Relaxed crystal structures

K2Hg3Ge2S8 (C2), relaxed in r2SCAN+rVV10:
{"group": "C2", "cell": {"a": 9.724, "b": 8.189, "c": 9.662, "beta": 93.79}, "sites": [["K", "4c", 0.2246, 0, 0.7373], ["Hg", "2a", 0, 0.3249, 0], ["Hg", "2a", 0, 0.8099, 0], ["Hg", "2b", 0, 0.6388, 0.5], ["Ge", "4c", 0.2351, 0.4974, 0.766], ["S", "4c", 0.0412, 0.3503, 0.7548], ["S", "4c", 0.0758, 0.8432, 0.2425], ["S", "4c", 0.2373, 0.6432, 0.5693], ["S", "4c", 0.2505, 0.1455, 0.0467]]}

RbBiSiS4 (P21/c), relaxed in r2SCAN+rVV10:
{"group": "P2_1/c", "cell": {"a": 6.468, "b": 6.734, "c": 17.761, "beta": 108.39}, "sites": [["Rb", "4e", 0.2188, 0.254, 0.4653], ["Bi", "4e", 0.2617, 0.2072, 0.2227], ["Si", "4e", 0.2972, 0.7296, 0.8412], ["S", "4e", 0.0952, 0.757, 0.414], ["S", "4e", 0.0974, 0.6839, 0.7207], ["S", "4e", 0.4768, 0.5066, 0.1351], ["S", "4e", 0.4911, 0.51, 0.3555]]}

Li2Ga2GeS6 (Fdd2), relaxed in r2SCAN+rVV10:
{"group": "Fdd2", "cell": {"a": 12.211, "b": 22.696, "c": 6.805}, "sites": [["Li", "16b", 0.0808, 0.2028, 0], ["Ga", "16b", 0.1118, 0.1157, 0.5581], ["Ge", "8a", 0, 0, 0.2635], ["S", "16b", 0.0562, 0.4261, 0.5775], ["S", "16b", 0.0657, 0.3675, 0.1102], ["S", "16b", 0.1014, 0.2725, 0.6927]]}

Li2Ga2SiS6 (Fdd2), relaxed in r2SCAN+rVV10:
{"group": "Fdd2", "cell": {"a": 12.149, "b": 22.334, "c": 6.785}, "sites": [["Li", "16b", 0.0815, 0.2045, 0], ["Ga", "16b", 0.1084, 0.1167, 0.5583], ["Si", "8a", 0, 0, 0.2616], ["S", "16b", 0.056, 0.4287, 0.5819], ["S", "16b", 0.0692, 0.365, 0.1117], ["S", "16b", 0.1076, 0.2727, 0.6848]]}
